Relaxed point defects in TaNiPd2 (I4/mmm)

Each is one defect in a periodic cell, named by the atoms that it adds and removes. Nearby atoms may have rearranged, and its site needn't be the most stable one. Unless it was free, the lattice is the bulk crystal's, which may come from another functional.

One Ta vacancy (Ni16Pd32Ta15), relaxed in r2SCAN:
63
Lattice="7.589 7.589 0 0 -7.589 7.8876 15.178 -15.178 15.7751" pbc="T T T"
Ni 1.943 1.943 0
Ta 3.794 3.794 0
Ni 5.646 5.646 0
Pd 1.883 0 1.953
Pd 7.589 5.706 1.953
Ni 0 -3.794 3.944
Ni 3.794 -3.794 3.944
Ta 1.886 -1.886 3.916
Ni 3.794 0 3.944
Ta 5.703 -1.886 3.972
Ni 7.589 0 3.989
Ta 9.475 1.886 3.972
Pd 1.895 -3.789 5.904
Pd 5.694 -3.8 5.904
Pd 3.789 -1.895 5.904
Pd 7.589 -1.883 5.935
Pd 9.472 0 5.935
Pd 11.389 1.895 5.904
Ta 3.789 -7.589 7.888
Ta 7.589 -7.589 7.888
Ni 5.7 -5.7 7.888
Ni 9.478 -5.7 7.888
Ta 7.589 -3.789 7.888
Ta 11.383 -3.794 7.888
Ni 9.532 -1.943 7.888
Ni 13.289 -1.889 7.888
Pd 3.8 -9.484 9.871
Pd 7.589 -9.481 9.872
Pd 5.697 -7.589 9.872
Pd 9.481 -7.589 9.872
Pd 7.589 -5.697 9.872
Pd 11.378 -5.694 9.871
Pd 9.484 -3.8 9.871
Pd 13.283 -3.789 9.871
Ni 7.589 -11.383 11.831
Ni 11.383 -11.383 11.831
Ni 11.383 -7.589 11.831
Ta 13.291 -5.703 11.804
Ta 9.475 -9.475 11.859
Pd 9.484 -11.389 13.792
Pd 13.283 -11.378 13.792
Pd 11.389 -9.484 13.792
Pd 15.178 -9.481 13.791
Pd 13.286 -7.589 13.791
Pd 17.069 -7.589 13.791
Pd 15.178 -5.697 13.791
Pd 18.967 -5.694 13.792
Ta 11.389 -15.178 15.775
Ni 13.235 -13.235 15.775
Ta 15.178 -11.389 15.775
Ni 17.067 -9.478 15.775
Pd 13.295 -15.178 17.728
Pd 15.178 -13.295 17.728
Pd 11.378 -17.073 17.758
Pd 18.978 -13.283 17.758
Pd 17.073 -11.378 17.758
Pd 20.872 -11.389 17.758
Ta 13.291 -17.064 19.691
Ni 15.178 -15.178 19.674
Ta 17.064 -13.291 19.691
Ta 20.88 -13.291 19.747
Pd 15.178 -20.884 21.71
Pd 20.884 -15.178 21.71

One Pd vacancy (Ni16Pd31Ta16), relaxed in r2SCAN:
63
Lattice="7.589 7.589 0 0 -7.589 7.8876 15.178 -15.178 15.7751" pbc="T T T"
Ta 1.899 -1.895 3.942
Ni 7.589 3.793 3.939
Pd 1.904 -3.804 5.912
Pd 5.701 -3.788 5.919
Pd 3.794 -1.897 5.916
Pd 7.589 -1.869 5.942
Pd 9.493 0.009 5.912
Pd 7.589 1.897 5.907
Pd 11.411 1.897 5.889
Ta 3.792 -7.591 7.89
Ni 5.693 -5.692 7.893
Ni 9.485 -5.692 7.893
Ta 7.589 -3.784 7.893
Ta 11.386 -3.793 7.89
Ni 9.486 -1.885 7.89
Pd 11.402 -5.692 9.848
Pd 3.794 -9.486 9.859
Pd 5.69 -7.591 9.859
Pd 9.488 -7.591 9.859
Pd 7.589 -5.692 9.859
Pd 13.352 -3.866 9.859
Pd 9.488 -3.793 9.859
Pd 15.178 -1.915 9.871
Ta 5.69 -9.488 11.829
Ta 9.488 -9.488 11.829
Ta 13.279 -9.484 11.829
Ni 7.589 -7.588 11.826
Ni 11.396 -7.588 11.829
Ni 15.178 -7.568 11.848
Ta 9.497 -5.692 11.826
Ta 13.34 -5.692 11.806
Ta 17.016 -5.692 11.806
Ni 11.396 -3.795 11.829
Ni 15.178 -3.816 11.848
Ni 18.96 -3.795 11.829
Pd 7.589 -13.281 13.812
Pd 9.477 -11.377 13.807
Pd 13.274 -11.393 13.799
Pd 11.383 -9.486 13.803
Pd 15.178 -9.514 13.829
Pd 13.29 -7.596 13.807
Pd 17.066 -7.596 13.807
Pd 18.945 -5.692 13.777
Ta 11.386 -15.18 15.777
Ta 15.178 -15.119 15.801
Ni 13.302 -13.281 15.759
Ta 15.178 -11.442 15.801
Ta 18.97 -11.382 15.777
Ni 13.281 -9.499 15.777
Ni 17.075 -9.499 15.777
Ni 20.87 -9.474 15.777
Ta 15.178 -7.6 15.78
Pd 11.383 -17.075 17.747
Pd 13.352 -15.106 17.747
Pd 17.004 -15.106 17.747
Pd 18.954 -13.281 17.735
Pd 17.004 -11.455 17.747
Pd 20.868 -11.382 17.747
Pd 15.178 -17.057 17.759
Ni 18.96 -15.177 19.717
Ta 20.859 -13.281 19.714
Pd 20.863 -15.169 21.687
Ni 17.054 -20.87 23.646
